Relaxed point defects in Mg3CdS4 (P-43m)

Each is one defect in a periodic cell, named by the atoms that it adds and removes. Nearby atoms may have rearranged, and its site needn't be the most stable one. Unless it was free, the lattice is the bulk crystal's, which may come from another functional.

Sc in place of one Mg atom (Cd6Mg17S24Sc, charge +1), loosely relaxed in r2SCAN:
48
Lattice="-5.7138 -5.7138 5.7138 -5.7138 5.7138 5.7138 -5.7138 0 -11.4276" pbc="T T T"
S -9.959 -1.477 -7.181
S -7.186 1.449 -7.163
S -9.954 4.237 -7.184
Mg -8.541 -2.84 -5.742
Cd -5.663 -0.043 -5.669
Mg -8.598 2.877 -5.681
S -9.956 -4.265 -4.262
S -7.183 -1.477 -4.244
S -9.96 1.457 -4.239
S -12.894 4.24 -4.24
Sc -11.428 -2.86 -2.855
Mg -8.528 0.028 -2.871
Mg -2.856 0.002 -2.858
Mg -11.427 2.854 -2.857
Mg -5.708 2.858 -2.843
S -7.179 -4.238 -1.475
S -9.951 -1.457 -1.457
S -4.237 -1.462 -1.469
S -12.892 1.458 -1.473
S -7.175 1.471 -1.461
S -9.957 4.238 -1.473
Mg -8.529 -2.878 0.032
Cd -11.448 0.041 0.048
Cd -5.703 -0.002 -0.002
Mg -8.558 2.859 0.004
S -9.958 -4.234 1.471
S -12.891 -1.474 1.468
S -7.175 -1.457 1.468
S -9.947 1.473 1.469
S -4.245 1.476 1.476
S -7.185 4.254 1.467
Mg -5.716 -2.856 2.844
Mg -2.887 -0.026 2.828
Mg -5.729 2.86 2.849
Mg -14.251 -0.026 2.888
Mg -8.567 -0.002 2.858
Mg -11.409 2.859 2.865
S -7.182 -4.235 4.242
S -9.96 -1.459 4.245
S -7.19 1.474 4.246
Mg -8.607 -2.879 5.684
Cd -11.43 -0.002 5.714
Cd -5.685 0.041 5.663
Mg -8.579 2.859 5.712
Cd -5.761 5.67 5.666
S -7.184 -1.455 7.169
S -9.963 1.471 7.176
Mg -8.607 0.028 8.584

Sc in place of one Mg atom (Cd6Mg17S24Sc, charge -1), loosely relaxed in r2SCAN:
48
Lattice="-5.7138 -5.7138 5.7138 -5.7138 5.7138 5.7138 -5.7138 0 -11.4276" pbc="T T T"
S -7.114 1.535 -7.265
Cd -5.708 0.038 -5.758
Mg -8.543 2.934 -5.801
Mg -8.659 -2.725 -5.681
Cd -10.731 -0.631 -5.079
S -9.914 -4.379 -4.298
S -7.079 -1.467 -4.258
S -9.889 1.709 -4.248
Sc -11.278 -2.631 -3.094
Mg -8.678 -0.049 -3.007
Mg -2.85 -0.034 -2.855
Mg -5.748 2.815 -2.891
Mg -11.446 2.909 -2.864
S -7.182 -4.255 -1.489
S -7.223 1.409 -1.531
S -12.921 1.52 -1.451
S -4.21 -1.498 -1.448
S -9.942 4.243 -1.442
S -9.921 -1.436 -1.347
Mg -8.545 -2.899 0.035
Cd -5.753 -0.041 -0.044
Cd -11.432 0.108 0.026
Mg -8.544 2.82 -0.021
S -12.845 -1.453 1.423
S -1.495 -1.451 1.445
S -4.328 1.46 1.412
S -9.946 -4.273 1.479
S -7.214 -1.468 1.46
S -9.899 1.469 1.5
S -7.182 4.209 1.472
Mg -5.733 -2.833 2.822
Mg -2.853 0.079 2.777
Mg -14.249 -0.075 2.858
Mg -8.497 0.028 2.938
Mg -5.777 2.763 2.92
Mg -11.38 2.853 2.861
S -4.175 -1.474 4.026
S -7.203 -4.229 4.23
S -10.015 -1.475 4.178
S -7.085 1.347 4.363
Mg -8.686 -2.875 5.654
Cd -11.437 -0.043 5.707
Mg -8.503 2.772 5.683
Cd -5.766 5.655 5.662
S -10.019 1.483 7.133
S -7.479 -1.501 7.209
Mg -8.652 0.091 8.585
S -10.002 -1.448 9.906

Sc in place of one Mg atom (Cd6Mg17S24Sc, charge -3), loosely relaxed in r2SCAN:
48
Lattice="-5.7138 -5.7138 5.7138 -5.7138 5.7138 5.7138 -5.7138 0 -11.4276" pbc="T T T"
S -7.253 1.31 -7.002
Mg -8.537 3.066 -5.814
Mg -8.492 -2.759 -5.707
Cd -5.615 -0.073 -5.71
Cd -12.11 -4.898 -4.917
S -9.862 1.505 -4.284
S -7.055 -1.451 -4.202
S -9.709 -4.112 -4.131
Sc -11.683 -2.831 -2.861
Mg -8.497 0.016 -2.897
Mg -2.819 -0.042 -2.896
Mg -11.382 2.855 -2.903
Mg -14.236 -0.072 -2.643
S -9.717 -1.555 -1.559
S -4.213 -1.511 -1.491
S -7.13 1.448 -1.471
S -12.857 1.65 -1.453
S -9.884 4.24 -1.498
Cd -12.13 -0.799 -0.786
Mg -8.469 -2.879 -0.011
Cd -5.697 -0.042 -0.024
Mg -8.621 2.741 -0.001
S -9.908 -4.25 1.443
S -10.005 1.341 1.375
S -7.219 4.192 1.397
S -7.124 -1.49 1.471
S -4.346 1.477 1.469
S -12.866 -1.515 1.65
Mg -2.746 0.027 2.721
Mg -5.633 -2.875 2.848
Mg -8.621 -0.035 2.777
Mg -11.334 2.746 2.797
Mg -11.354 -2.873 2.888
Mg -14.164 0.04 2.9
Mg -5.731 2.922 2.889
S -7.178 -4.241 4.056
S -7.227 1.441 4.144
S -4.199 -1.416 4.201
S -9.86 -1.549 4.287
S -12.739 1.431 4.326
S -4.447 4.326 4.31
Cd -5.62 0.144 5.609
Mg -8.556 2.762 5.699
Mg -8.418 -2.98 5.789
Cd -11.316 -0.096 5.763
S -7.212 -1.227 7.012
S -7.176 4.087 7.117
S -9.906 1.406 7.217

Sc in place of one Mg atom (Cd6Mg17S24Sc, charge -2, atomic moments summing to 0.6 μB), loosely relaxed in r2SCAN:
48
Lattice="-5.7138 -5.7138 5.7138 -5.7138 5.7138 5.7138 -5.7138 0 -11.4276" pbc="T T T"
S -7.125 1.548 -7.308
Mg -8.53 2.914 -5.799
Mg -8.677 -2.695 -5.658
Cd -5.765 0.081 -5.728
Cd -10.713 -0.66 -5.092
S -9.862 -4.42 -4.321
S -7.06 -1.495 -4.221
S -9.908 1.731 -4.245
Sc -11.284 -2.68 -3.12
Mg -8.714 -0.082 -3.035
Mg -5.753 2.8 -2.911
Mg -2.832 -0.029 -2.85
Mg -11.448 2.923 -2.849
S -7.24 1.41 -1.55
S -7.184 -4.256 -1.47
S -4.196 -1.492 -1.442
S -12.932 1.543 -1.444
S -9.962 4.265 -1.413
S -9.935 -1.414 -1.343
Cd -5.761 -0.03 -0.059
Mg -8.566 -2.862 0.025
Cd -11.426 0.112 0.035
Mg -8.548 2.83 -0.027
S -12.851 -1.464 1.432
S -1.485 -1.456 1.431
S -4.323 1.477 1.388
S -9.917 -4.266 1.487
S -7.206 -1.46 1.46
S -9.88 1.488 1.515
S -7.171 4.207 1.475
Mg -2.838 0.094 2.744
Mg -5.728 -2.827 2.816
Mg -14.247 -0.089 2.872
Mg -8.493 0.032 2.931
Mg -11.372 2.841 2.884
Mg -5.753 2.77 2.912
S -4.151 -1.472 3.971
S -7.187 -4.221 4.237
S -10.021 -1.476 4.153
S -7.074 1.359 4.344
Mg -8.67 -2.837 5.655
Cd -11.427 -0.048 5.703
Mg -8.492 2.769 5.68
Cd -5.731 5.657 5.671
S -7.488 -1.414 7.145
S -10.023 1.493 7.124
Mg -8.642 0.101 8.573
S -9.984 -1.451 9.9

Sc in place of one Mg atom (Cd6Mg17S24Sc, atomic moments summing to 0.7 μB), relaxed in r2SCAN:
48
Lattice="-5.7138 -5.7138 5.7138 -5.7138 5.7138 5.7138 -5.7138 0 -11.4276" pbc="T T T"
S -9.946 -1.478 -7.186
S -7.182 1.406 -7.137
Mg -8.547 -2.867 -5.734
Cd -5.706 -0.055 -5.672
Mg -8.566 2.85 -5.71
S -9.928 -4.319 -4.314
S -7.198 -1.504 -4.215
S -9.946 1.465 -4.246
S -12.889 4.231 -4.248
Sc -11.409 -2.843 -2.873
Mg -8.542 0.019 -2.855
Mg -2.851 -0.005 -2.859
Mg -11.416 2.851 -2.863
Mg -5.712 -2.862 -2.832
S -7.187 -4.254 -1.462
S -4.239 -1.467 -1.466
S -12.883 1.46 -1.483
S -7.162 1.475 -1.459
S -9.951 4.231 -1.471
S -9.921 -1.408 -1.407
Mg -8.55 -2.863 0.023
Cd -11.423 0.039 0.047
Cd -5.705 -0.007 0.001
Mg -8.562 2.856 0
S -9.95 -4.251 1.472
S -12.889 -1.48 1.466
S -7.17 -1.466 1.477
S -9.942 1.497 1.495
S -4.229 1.461 1.459
S -7.176 4.248 1.461
Mg -11.418 -2.862 2.85
Mg -2.854 -0.019 2.848
Mg -5.705 2.853 2.826
Mg -5.71 -2.859 2.862
Mg -14.267 -0.025 2.862
Mg -8.564 0.002 2.856
S -7.178 -4.251 4.24
S -9.959 -1.467 4.233
S -7.186 1.498 4.216
S -4.213 4.21 4.205
Mg -8.58 -2.863 5.689
Cd -11.421 -0.007 5.709
Cd -5.696 0.045 5.659
Mg -8.568 2.856 5.712
Cd -5.71 5.65 5.66
S -7.2 -1.408 7.109
S -9.967 1.476 7.172
Mg -8.58 0.017 8.557

Sc in place of one Mg atom (Cd6Mg17S24Sc, charge +1), loosely relaxed in HSE06:
48
Lattice="-5.7138 -5.7138 5.7138 -5.7138 5.7138 5.7138 -5.7138 0 -11.4276" pbc="T T T"
S -9.955 -1.478 -7.181
S -7.171 1.467 -7.182
S -9.95 4.236 -7.187
Mg -8.545 -2.842 -5.736
Cd -5.666 -0.038 -5.674
Mg -8.593 2.874 -5.688
S -9.969 -4.245 -4.242
S -12.887 -1.475 -4.24
S -7.186 -1.476 -4.242
S -9.956 1.462 -4.239
S -12.894 4.239 -4.237
Sc -11.428 -2.859 -2.855
Mg -8.536 0.024 -2.869
Mg -2.855 0.003 -2.857
Mg -11.427 2.852 -2.857
S -7.185 -4.238 -1.477
S -9.964 -1.477 -1.475
S -4.237 -1.463 -1.47
S -12.897 1.462 -1.473
S -7.178 1.472 -1.468
S -9.956 4.238 -1.477
Mg -8.535 -2.876 0.027
Cd -11.447 0.035 0.04
Cd -5.704 0 -0.001
Mg -8.559 2.858 0.002
S -9.957 -4.233 1.471
S -12.895 -1.475 1.468
S -7.18 -1.46 1.47
S -9.95 1.475 1.469
S -4.238 1.477 1.479
S -7.186 4.252 1.469
Mg -5.717 -2.855 2.846
Mg -2.881 -0.024 2.832
Mg -5.727 2.859 2.848
Mg -11.422 -2.854 2.869
Mg -14.257 -0.023 2.883
Mg -8.568 0.001 2.857
Mg -11.412 2.859 2.866
S -7.181 -4.234 4.243
S -9.956 -1.462 4.243
S -7.187 1.474 4.247
Mg -8.602 -2.876 5.688
Cd -11.43 0 5.714
Cd -5.687 0.034 5.672
Mg -8.578 2.859 5.713
Cd -5.755 5.675 5.672
S -9.959 1.473 7.182
Mg -8.601 0.024 8.583

Sc in place of one Mg atom (Cd6Mg17S24Sc, atomic moments summing to 0.7 μB), relaxed in HSE06:
48
Lattice="-5.7138 -5.7138 5.7138 -5.7138 5.7138 5.7138 -5.7138 0 -11.4276" pbc="T T T"
S -7.186 -1.462 -9.945
S -9.972 -1.499 -7.154
S -7.227 1.395 -7.15
Mg -8.551 -2.879 -5.714
Cd -5.705 -0.022 -5.693
Mg -8.587 2.834 -5.711
S -9.911 -4.32 -4.276
S -7.187 -1.485 -4.232
S -9.967 1.459 -4.232
Sc -11.425 -2.855 -2.857
Mg -8.531 0.029 -2.853
Mg -2.855 -0.007 -2.856
Mg -11.427 2.858 -2.856
Mg -5.714 -2.857 -2.847
S -7.178 -4.244 -1.463
S -4.245 -1.469 -1.469
S -12.885 1.46 -1.48
S -7.159 1.496 -1.464
S -9.952 4.25 -1.481
S -9.9 -1.405 -1.431
Mg -8.548 -2.848 0.012
Cd -11.414 0.022 0.022
Cd -5.714 -0.002 -0.001
Mg -8.566 2.869 -0.002
S -12.88 -1.497 1.442
S -9.942 -4.246 1.462
S -7.177 -1.46 1.484
S -9.946 1.496 1.48
S -4.245 1.47 1.465
S -7.176 4.247 1.47
Mg -11.41 -2.857 2.842
Mg -5.71 2.856 2.849
Mg -5.73 -2.856 2.873
Mg -14.236 -0.029 2.854
Mg -8.568 0.014 2.857
Mg -2.902 -0.029 2.864
S -9.959 -1.462 4.229
S -7.193 1.496 4.235
S -4.236 4.228 4.233
S -7.195 -4.246 4.254
Mg -8.589 -2.847 5.703
Cd -11.42 -0.003 5.714
Cd -5.722 0.023 5.692
Mg -8.571 2.869 5.719
Cd -5.717 5.69 5.693
S -7.237 -1.405 7.146
S -9.979 1.496 7.18
Mg -8.607 0.029 8.569

Sc in place of one Mg atom (Cd6Mg17S24Sc, charge -1), loosely relaxed in HSE06:
48
Lattice="-5.7138 -5.7138 5.7138 -5.7138 5.7138 5.7138 -5.7138 0 -11.4276" pbc="T T T"
S -7.108 1.556 -7.285
Cd -5.716 0.041 -5.765
Mg -8.54 2.929 -5.801
Mg -8.66 -2.734 -5.668
Cd -10.747 -0.618 -5.092
S -9.928 -4.363 -4.277
S -7.084 -1.466 -4.255
S -9.883 1.699 -4.246
Sc -11.266 -2.625 -3.091
Mg -8.684 -0.06 -2.999
Mg -2.849 -0.034 -2.855
Mg -5.749 2.813 -2.89
Mg -11.442 2.907 -2.867
S -7.19 -4.254 -1.492
S -4.213 -1.494 -1.45
S -7.229 1.411 -1.535
S -12.924 1.529 -1.457
S -9.934 -1.454 -1.355
S -9.942 4.241 -1.444
Mg -8.55 -2.898 0.035
Cd -5.755 -0.034 -0.043
Cd -11.439 0.101 0.019
Mg -8.546 2.819 -0.019
S -12.851 -1.458 1.427
S -1.498 -1.457 1.448
S -4.318 1.462 1.42
S -9.947 -4.274 1.478
S -7.22 -1.467 1.464
S -9.91 1.469 1.496
S -7.182 4.213 1.468
Mg -5.731 -2.83 2.822
Mg -2.846 0.077 2.783
Mg -14.255 -0.074 2.856
Mg -8.499 0.037 2.936
Mg -5.779 2.764 2.914
Mg -11.384 2.854 2.864
S -4.165 -1.481 4.036
S -7.2 -4.226 4.231
S -10.009 -1.477 4.173
S -7.086 1.355 4.355
Mg -8.681 -2.873 5.659
Cd -11.432 -0.036 5.706
Mg -8.502 2.773 5.675
Cd -5.757 5.656 5.665
S -10.007 1.488 7.142
S -7.461 -1.523 7.226
Mg -8.642 0.081 8.584
S -9.995 -1.458 9.899

Sc in place of one Mg atom (Cd6Mg17S24Sc, charge -3), relaxed in HSE06:
48
Lattice="-5.7138 -5.7138 5.7138 -5.7138 5.7138 5.7138 -5.7138 0 -11.4276" pbc="T T T"
S -9.912 -1.417 -7.226
S -7.244 1.314 -7.014
Mg -8.536 3.062 -5.826
Mg -8.494 -2.76 -5.704
Cd -5.612 -0.074 -5.711
Cd -12.095 -4.919 -4.937
S -9.86 1.512 -4.285
S -7.057 -1.456 -4.198
S -9.721 -4.1 -4.121
Sc -11.697 -2.835 -2.868
Mg -8.505 0.013 -2.899
Mg -2.822 -0.04 -2.899
Mg -11.385 2.848 -2.9
Mg -14.234 -0.084 -2.648
S -9.728 -1.571 -1.577
S -4.212 -1.504 -1.484
S -7.136 1.45 -1.477
S -12.863 1.639 -1.452
S -9.881 4.235 -1.502
Cd -12.114 -0.794 -0.775
Mg -8.472 -2.877 -0.018
Cd -5.7 -0.035 -0.021
Mg -8.619 2.743 0.004
S -9.909 -4.245 1.441
S -9.998 1.347 1.382
S -7.214 4.197 1.398
S -7.131 -1.489 1.471
S -4.345 1.478 1.474
S -12.875 -1.519 1.645
Mg -2.744 0.036 2.721
Mg -5.634 -2.871 2.846
Mg -8.618 -0.028 2.785
Mg -11.329 2.748 2.801
Mg -11.356 -2.869 2.888
Mg -14.169 0.044 2.896
Mg -5.728 2.927 2.89
S -7.185 -4.233 4.055
S -7.216 1.447 4.151
S -9.855 -1.551 4.286
S -12.741 1.432 4.32
S -4.448 4.331 4.314
Cd -5.614 0.14 5.612
Mg -8.56 2.759 5.702
Mg -8.414 -2.98 5.801
Cd -11.312 -0.095 5.759
S -7.202 -1.236 7.018
S -7.182 4.085 7.126
S -9.908 1.403 7.223

Sc in place of one Mg atom (Cd6Mg17S24Sc, charge -2, atomic moments summing to 0.7 μB), relaxed in HSE06:
48
Lattice="-5.7138 -5.7138 5.7138 -5.7138 5.7138 5.7138 -5.7138 0 -11.4276" pbc="T T T"
S -7.161 1.522 -7.247
Cd -5.745 0.062 -5.754
Mg -8.537 2.931 -5.784
Mg -8.711 -2.685 -5.63
Cd -10.733 -0.642 -5.101
S -9.84 -4.429 -4.293
S -7.054 -1.463 -4.231
S -9.898 1.758 -4.222
Sc -11.324 -2.658 -3.138
Mg -8.762 -0.105 -3.03
Mg -5.749 2.797 -2.896
Mg -2.835 -0.038 -2.847
Mg -11.449 2.931 -2.842
S -7.182 -4.258 -1.472
S -7.24 1.406 -1.544
S -4.209 -1.49 -1.441
S -12.929 1.556 -1.429
S -9.946 4.259 -1.408
S -9.9 -1.441 -1.316
Cd -5.764 -0.017 -0.058
Mg -8.563 -2.876 0.04
Cd -11.419 0.09 -0.015
Mg -8.553 2.812 -0.023
S -12.815 -1.459 1.425
S -1.473 -1.441 1.421
S -4.311 1.474 1.388
S -9.934 -4.286 1.49
S -7.202 -1.458 1.463
S -9.912 1.473 1.502
S -7.175 4.214 1.456
Mg -5.725 -2.836 2.809
Mg -2.832 0.084 2.762
Mg -14.235 -0.104 2.863
Mg -8.5 0.038 2.919
Mg -5.752 2.779 2.896
Mg -11.382 2.85 2.874
S -4.153 -1.491 3.955
S -7.181 -4.234 4.233
S -10.012 -1.477 4.153
S -7.095 1.385 4.314
Mg -8.656 -2.843 5.651
Cd -11.419 -0.041 5.696
Mg -8.487 2.783 5.681
Cd -5.698 5.674 5.683
S -7.499 -1.405 7.137
S -10.013 1.49 7.116
Mg -8.63 0.108 8.586
S -9.98 -1.455 9.887

One interstitial H atom (Cd12HMg36S48, charge +1), loosely relaxed in r2SCAN:
97
Lattice="5.7138 11.4276 5.7138 5.7138 5.7138 -11.4276 -5.7138 11.4276 -5.7138" pbc="T T T"
S 1.453 15.649 -12.875
Mg 2.864 14.265 -11.413
Cd -0.003 17.137 -11.4
Mg 2.854 19.994 -11.408
S 4.23 9.972 -9.981
S 1.467 12.885 -9.964
S -1.477 15.66 -9.953
S 4.25 15.666 -9.961
S 1.472 18.604 -9.953
S 4.24 21.388 -9.963
Mg 2.847 11.434 -8.569
Mg 0.014 14.281 -8.587
Mg 5.718 14.285 -8.568
Mg 2.859 17.129 -8.571
Mg -0.003 19.989 -8.568
Mg 5.704 19.999 -8.575
Mg 2.85 22.836 -8.562
Mg 5.727 25.671 -8.553
Mg 5.59 8.653 -8.487
S 4.227 7.16 -7.169
S 1.477 9.946 -7.192
S 7.185 9.959 -7.183
S -1.452 12.874 -7.202
S 4.251 12.89 -7.19
S 1.47 15.659 -7.187
S 7.2 15.673 -7.18
S 4.247 18.601 -7.195
S 1.464 21.37 -7.179
S 7.177 21.383 -7.191
S 4.235 24.313 -7.184
Mg -2.768 14.369 -5.84
Mg 2.844 8.566 -5.702
Cd 0.031 11.424 -5.718
Cd 5.697 11.431 -5.699
Mg 8.532 14.244 -5.704
Mg 2.863 14.276 -5.72
Cd 0.017 17.145 -5.732
Cd 5.705 17.135 -5.721
Mg 2.867 19.988 -5.727
Mg 8.534 20.008 -5.704
Cd 5.711 22.849 -5.718
Mg 2.856 25.705 -5.717
S -1.445 9.936 -4.264
S 4.252 15.657 -4.253
S 1.49 18.592 -4.258
S 4.249 21.372 -4.252
S 1.466 7.171 -4.249
S 4.244 9.944 -4.246
S 1.479 12.891 -4.245
S 7.173 12.878 -4.228
S 9.943 15.647 -4.212
S -1.464 15.673 -4.244
S 7.179 18.601 -4.248
S -4.121 13.012 -4.124
H -3.323 13.795 -3.327
Mg 2.861 5.72 -2.868
Mg 0.017 8.551 -2.852
Mg 2.859 11.415 -2.857
Mg 0.024 14.279 -2.861
Mg 5.704 14.274 -2.851
Mg 2.87 17.123 -2.866
Mg 0.013 19.958 -2.9
Mg 5.714 19.991 -2.861
Mg 2.874 22.858 -2.895
Mg -2.77 11.291 -2.773
Mg 8.535 17.144 -2.843
S 1.45 4.257 -1.485
S -1.475 7.183 -1.477
S 4.241 7.177 -1.466
S 1.469 9.952 -1.467
S -1.472 12.896 -1.475
S 4.237 12.886 -1.47
S 1.47 15.674 -1.475
S 7.178 15.659 -1.468
S -1.461 18.626 -1.464
S 4.247 18.6 -1.48
S 1.504 21.361 -1.488
Cd 0.003 5.742 0
Mg 2.862 8.571 0.002
Cd 0.008 11.416 0.005
Cd 5.711 11.421 -0.011
Mg 2.857 14.285 -0.013
Cd 0.002 17.133 -0.002
Cd 5.712 17.134 -0.005
Mg 2.877 19.957 0.01
S 1.477 7.187 1.474
S 4.251 9.959 1.482
S 1.458 12.91 1.454
S 7.183 12.888 1.464
S 4.239 15.669 1.461
S 1.472 18.602 1.469
Mg 2.819 11.43 2.816
Mg 5.727 14.295 2.819
Mg 2.863 5.733 2.86
Mg 2.858 17.132 2.856
S 4.223 12.928 4.22
Cd 5.403 11.115 5.4

One interstitial H atom (Cd12HMg36S48, charge -1), relaxed in r2SCAN:
97
Lattice="5.7138 11.4276 5.7138 5.7138 5.7138 -11.4276 -5.7138 11.4276 -5.7138" pbc="T T T"
S 1.373 18.733 -15.562
Mg -0.009 14.294 -14.278
Mg 2.784 17.194 -14.278
S 1.488 15.639 -12.881
S 4.234 18.624 -12.899
Cd 5.734 5.796 -11.354
Cd 0.058 11.479 -11.372
Mg 2.859 14.235 -11.393
Cd 0.016 17.1 -11.414
Mg 2.869 20.015 -11.418
Cd 5.701 22.887 -11.42
S 4.251 9.984 -10.135
S 4.24 15.696 -9.973
S 1.466 18.623 -9.961
S 1.571 12.822 -9.858
S -1.452 15.64 -9.943
S 4.247 21.407 -9.947
Mg -2.859 11.452 -8.561
Mg 0.035 14.236 -8.572
Mg 5.723 14.33 -8.583
Mg 2.85 17.147 -8.577
Mg 5.71 20.019 -8.57
Mg 2.838 22.89 -8.589
Mg 5.478 8.8 -8.366
Mg 3.062 11.214 -8.367
S 4.235 7.031 -7.193
S 1.292 9.983 -7.184
H 4.224 9.953 -7.201
S 7.286 9.994 -7.178
S -1.519 12.949 -7.165
S 4.249 13.028 -7.178
S 1.453 15.697 -7.188
S 7.2 15.704 -7.187
S 4.239 18.621 -7.188
S 1.477 21.407 -7.183
S 7.169 21.416 -7.203
S 4.256 24.318 -7.173
Mg 3.055 8.796 -5.95
Cd 5.602 11.347 -5.822
Mg 8.557 20 -5.766
Mg 2.864 2.867 -5.726
Cd 0.072 5.795 -5.699
Mg -2.859 8.603 -5.707
Cd -0.068 11.475 -5.69
Mg -2.929 14.306 -5.673
Mg 2.842 14.33 -5.706
Mg 8.546 14.27 -5.713
Cd -0.014 17.161 -5.722
Cd 5.714 17.153 -5.714
Mg 2.854 20.018 -5.721
S 1.578 7.304 -4.344
S 7.143 12.874 -4.285
S -1.472 15.689 -4.254
S 9.96 15.659 -4.273
S 4.223 21.416 -4.265
S -1.514 9.999 -4.213
S 1.457 12.927 -4.242
S 4.24 15.704 -4.231
S 1.466 18.633 -4.244
S 7.183 18.629 -4.248
S 4.243 9.994 -4.144
Mg 0.009 2.891 -2.86
Mg -2.843 5.738 -2.858
Mg 2.865 5.767 -2.934
Mg 0.042 8.593 -2.93
Mg -0.02 14.305 -2.853
Mg 5.713 14.27 -2.883
Mg 8.546 17.095 -2.883
Mg 5.659 19.998 -2.877
Mg 5.718 8.588 -2.847
Mg 2.838 11.464 -2.835
Mg 2.841 17.156 -2.845
Mg 0.016 20.043 -2.848
S 1.503 4.287 -1.516
S -1.447 7.235 -1.519
S 4.24 7.198 -1.481
S 1.458 9.976 -1.469
S 4.23 12.935 -1.456
S 1.451 15.689 -1.459
S 7.155 15.658 -1.471
S -1.455 18.648 -1.481
S 4.219 18.615 -1.458
S 1.46 21.436 -1.441
Cd 0.029 5.763 -0.068
Mg 2.86 8.592 -0.018
Cd -0.008 11.449 -0.009
Cd 5.719 11.46 -0.014
Mg 2.865 14.33 0.017
S 1.474 7.214 1.459
S 4.255 9.975 1.452
S 1.473 12.92 1.469
S 7.184 12.917 1.466
S 4.275 15.722 1.458
S 1.469 18.63 1.471
Mg 2.878 5.749 2.843
Mg 2.873 11.443 2.843
S 4.261 12.902 4.22

One interstitial H atom (Cd12HMg36S48, atomic moments summing to 0.5 μB), relaxed in r2SCAN:
97
Lattice="5.7138 11.4276 5.7138 5.7138 5.7138 -11.4276 -5.7138 11.4276 -5.7138" pbc="T T T"
S 1.462 18.618 -15.666
Mg 2.844 17.147 -14.275
S 1.464 15.665 -12.89
Cd 5.705 5.723 -11.416
Cd -0.001 11.438 -11.428
Mg 2.863 14.28 -11.426
Cd 0.008 17.137 -11.419
Mg 2.869 19.998 -11.419
Cd 5.714 22.864 -11.426
S 4.25 9.97 -9.983
S 1.47 12.898 -9.957
S -1.463 15.665 -9.963
S 4.245 15.682 -9.962
S 1.47 18.617 -9.956
S 4.252 21.39 -9.956
Mg 5.701 8.592 -8.556
Mg -2.861 11.432 -8.569
Mg 2.869 11.422 -8.559
Mg 0 14.281 -8.564
Mg 5.722 14.304 -8.578
Mg 2.857 17.144 -8.57
Mg 0.006 19.997 -8.559
Mg 5.716 20.004 -8.567
Mg 2.848 22.855 -8.58
Mg 5.709 25.713 -8.571
S 4.244 7.166 -7.183
S 1.444 9.971 -7.178
S 7.215 9.96 -7.187
S -1.485 12.907 -7.177
S 4.235 12.939 -7.192
S 1.464 15.683 -7.182
S 7.186 15.686 -7.184
S 4.243 18.616 -7.183
S 1.468 21.391 -7.178
S 7.183 21.395 -7.183
S 4.236 24.326 -7.19
H 4.291 10.02 -7.136
Cd 0.009 5.722 -5.723
Mg -2.86 8.578 -5.713
Mg 2.868 8.591 -5.727
Cd -0.017 11.448 -5.704
Cd 5.677 11.401 -5.749
Mg -2.87 14.299 -5.71
Mg 2.848 14.304 -5.705
Mg 8.559 14.277 -5.72
Cd -0.001 17.151 -5.713
Cd 5.715 17.151 -5.713
Mg 2.857 20.005 -5.713
Mg 8.568 20.002 -5.722
S 1.473 7.19 -4.253
S 7.165 12.883 -4.26
S -1.481 9.973 -4.244
S 4.238 9.959 -4.213
S 1.469 12.906 -4.241
S -1.467 15.68 -4.248
S 4.243 15.687 -4.242
S 9.947 15.663 -4.248
S 1.47 18.618 -4.241
S 7.187 18.622 -4.24
S 4.241 21.394 -4.247
Mg 0.001 2.864 -2.859
Mg -2.856 5.719 -2.86
Mg 2.865 5.72 -2.871
Mg 0.003 8.585 -2.87
Mg -0.005 14.293 -2.855
Mg 5.707 14.278 -2.868
Mg 2.852 17.147 -2.851
Mg 8.565 17.135 -2.863
Mg -2.844 17.156 -2.863
Mg 0.005 20.013 -2.854
Mg 5.704 20.003 -2.861
Mg 2.848 11.441 -2.844
S 1.47 4.26 -1.481
S -1.463 7.192 -1.484
S 4.243 7.187 -1.469
S 1.464 9.966 -1.465
S -1.469 12.9 -1.469
S 4.239 12.907 -1.463
S 1.464 15.677 -1.465
S 7.18 15.665 -1.48
S -1.462 18.621 -1.473
S 4.24 18.618 -1.47
S 1.466 21.4 -1.459
Cd 0.012 5.735 -0.016
Mg 2.86 8.58 -0.003
Cd 0 11.437 0.002
Cd 5.714 11.437 0
Mg 2.86 14.299 0.006
Mg 8.569 14.285 -0.004
S 1.474 7.193 1.47
S 4.248 9.965 1.466
S 1.473 12.905 1.472
S 7.184 12.903 1.47
S 4.254 15.687 1.468
S 1.47 18.617 1.471
Mg 2.863 11.434 2.855
S 4.246 12.905 4.242
